Relaxed surfaces of Ag2BeSiTe4 (I-4)

Miller indices refer to the conventional cell with roughly a = 6.2 Å, c = 11.6 Å. A slab's termination, or an adsorbate's site, needn't be the most stable one. Unless it was free, the lattice is the bulk crystal's, which may come from another functional.

A (101) slab (6 Ag, 3 Be, 3 Si and 12 Te atoms), relaxed in r2SCAN with the first 10 atoms held:
24
Lattice="6.2622 0 0 -3.1311 6.5265 0 0 0 30.0058" pbc="T T F"
Te 1.59 5.69 11.817
Ag 3.131 3.522 12.694
Te 1.321 1.483 13.336
Ag 0 6.034 14.068
Te -1.59 3.953 14.993
Si 0 2.02 15.442
Te 1.81 6.484 16.126
Be 3.131 4.532 16.815
Te 1.59 2.686 17.311
Ag 3.131 0.518 18.189
Te 0.857 4.396 7.593
Ag 3.002 5.8 8.093
Ag 2.843 3.006 8.904
Te 1.655 0.519 9.538
Si 0.048 5.017 9.92
Te -1.316 2.979 10.624
Be 0.011 1.001 11.344
Te -1.813 4.994 18.798
Ag 0.145 3.195 19.689
Te 4.775 1.035 20.348
Si 3.149 5.551 20.938
Be 2.796 1.433 21.58
Te 1.807 3.599 21.831
Te -1.536 6.26 22.704

A (110) slab (12 Ag, 6 Be, 6 Si and 24 Te atoms), relaxed in r2SCAN:
48
Lattice="8.856 0 0 0 11.4527 0 0 0 27.684" pbc="T T F"
Te 5.01 10.293 7.283
Te 0.23 4.14 7.544
Ag 3.208 8.545 8.018
Te 2.521 1.387 8.817
Te 6.931 7.447 8.788
Si 8.688 5.778 9.347
Be 0.687 2.961 9.485
Si 4.559 11.368 9.454
Te 6.465 1.64 9.601
Te 2.073 7.009 9.826
Ag 0.151 0.588 9.976
Ag 4.843 6.217 9.965
Ag 2.207 2.615 11.362
Ag 6.578 8.319 11.375
Te 8.642 4.254 11.477
Te 4.267 9.895 11.511
Be 6.614 2.793 11.714
Be 2.2 8.588 11.676
Te 4.578 4.173 11.803
Te 0.12 9.897 11.754
Ag 4.355 0.017 13.77
Te 6.783 1.413 13.757
Te 2.416 7.22 13.766
Si 8.852 11.373 13.813
Te 2.012 1.493 13.918
Si 4.432 5.646 13.871
Ag 0.073 5.743 13.914
Te 6.501 7.139 13.927
Te 4.308 4.17 15.93
Te 8.706 9.899 15.881
Be 2.228 2.862 16.008
Be 6.67 8.519 15.97
Te 0.161 4.168 16.173
Te 4.642 9.98 16.207
Ag 6.706 2.592 16.309
Ag 2.221 8.341 16.322
Ag 8.441 0.491 17.719
Ag 4.277 6.314 17.708
Te 2.355 1.282 17.859
Te 6.819 7.367 18.083
Si 8.725 5.641 18.231
Be 3.741 8.687 18.199
Si 4.596 0.051 18.337
Te 6.353 1.721 18.897
Te 1.907 7.113 18.867
Ag 1.22 2.819 19.666
Te 4.198 9.866 20.14
Te 8.274 4.567 20.401

A (101) slab (12 Ag, 6 Be, 6 Si and 24 Te atoms), relaxed in r2SCAN with the first 22 atoms held:
48
Lattice="7.2387 0 0 -1.8213 11.2921 0 0 0 30.8834" pbc="T T F"
Te -0.088 1.751 11.817
Te 2.621 7.397 11.817
Ag 4.53 1.299 12.694
Ag 0 6.946 12.694
Te 3.475 3.813 13.336
Te -1.055 9.459 13.336
Ag 0.911 3.036 14.068
Ag 3.619 8.682 14.068
Te -0.278 5.37 14.993
Te 2.431 11.016 14.993
Si 4.53 4.772 15.442
Si 0 10.418 15.442
Te 0.533 1.209 16.126
Te 3.242 6.855 16.126
Be 5.441 0.863 16.815
Be 0.911 6.509 16.815
Te 4.442 3.05 17.311
Te -0.088 8.697 17.311
Ag 1.821 2.599 18.189
Ag 4.53 8.245 18.189
Te 0.766 5.113 18.83
Te 3.475 10.759 18.83
Te 6.23 2.984 7.697
Te 1.942 8.218 7.691
Ag 6.443 0.44 8.231
Ag -0.257 7.392 8.974
Ag 4.03 1.983 9.063
Te 2.389 4.195 9.405
Te 5.192 9.551 9.568
Si 0.026 3.502 9.934
Si 2.69 9.026 9.854
Te 1.452 11.171 10.623
Te 5.933 5.552 10.688
Be 3.559 5.222 11.259
Be -0.891 10.88 11.285
Ag 5.5 4.188 19.609
Ag 0.953 9.711 19.567
Te 1.676 0.91 20.426
Te 4.228 6.587 20.409
Si 6.395 0.523 20.894
Si 1.791 6.009 20.957
Be 2.859 2.577 21.618
Be 5.357 8.201 21.635
Te 5.241 2.568 21.857
Te 0.488 8.015 21.91
Ag 2.001 10.35 21.998
Te 1.806 4.338 22.787
Te 4.591 10.141 22.813

A (102) slab (10 Ag, 5 Be, 5 Si and 20 Te atoms), relaxed in r2SCAN with the first 8 atoms held:
40
Lattice="6.2622 0 0 0 16.9713 0 0 0 23.1817" pbc="T T F"
Te 4.721 14.685 11.426
Te 4.941 1.691 11.535
Te 4.452 10.213 11.501
Si 0 3.864 11.554
Ag 0 8.107 11.554
Ag 0 12.35 11.554
Be 0 16.593 11.554
Te 4.672 5.839 11.756
Te 4.624 2.463 6.735
Te 4.925 6.226 7.18
Te 4.241 14.806 7.23
Te 4.548 10.254 7.513
Ag 5.637 0.179 7.851
Be 5.79 4.067 7.878
Ag 5.76 12.705 7.987
Si 5.867 8.268 8.16
Ag 3.475 1.792 9.138
Te 1.342 3.854 9.41
Ag 3.186 5.927 9.41
Te 1.717 8.374 9.379
Te 1.781 12.477 9.42
Si 3.087 14.686 9.406
Be 3.1 10.473 9.496
Te 1.532 16.68 9.608
Te 1.47 3.943 13.628
Te 1.254 16.336 13.637
Ag 3.218 1.807 13.711
Te 1.793 7.898 13.678
Si 3.094 10.055 13.653
Be 3.223 5.779 13.815
Te 1.696 12.212 13.787
Ag 3.532 14.48 13.951
Be 5.977 12.025 15.05
Si 5.498 16.032 15.051
Ag 5.45 3.349 15.188
Ag 5.747 7.563 15.161
Te 4.656 10.131 15.617
Te 4.118 5.583 15.974
Te 4.387 0.948 16.095
Te 5.055 13.897 16.238

A (211) slab (8 Ag, 4 Be, 4 Si and 16 Te atoms), relaxed in r2SCAN with the first 13 atoms held:
32
Lattice="7.2387 0 0 -0.8874 11.4035 0 0 0 25.0574" pbc="T T F"
Te 1.055 0.054 10.474
Ag 1.821 6.456 10.6
Te 6.439 7.422 10.801
Be 0.911 2.368 11.281
Te 5.818 3.125 11.431
Si 6.351 9.684 11.961
Te 3.92 10.276 12.417
Ag 5.441 5.596 12.641
Te 2.877 6.51 13.194
Ag 4.53 1.509 13.321
Te 1.909 2.475 13.521
Be 2.732 8.824 14.001
Te 0.401 9.581 14.151
Te 4.193 1.176 7.767
Te 5.38 5.127 7.769
Ag 0.776 5.932 8.105
Te 2.744 8.054 8.42
Ag 6.287 0.06 8.808
Be 4.666 6.986 9.117
Si 4.495 3.205 9.221
Te 2.047 3.778 9.654
Ag 2.792 10.524 9.733
Si 1.871 4.736 14.692
Te 6.67 5.343 15.251
Ag 5.786 7.992 15.398
Ag 1.535 0.582 15.606
Te 5.847 1.376 15.855
Be 5.143 3.643 15.941
Te 3.385 8.86 16.386
Si 3.071 11.329 16.692
Te 3.161 4.581 16.808
Te 2.306 0.64 18.243
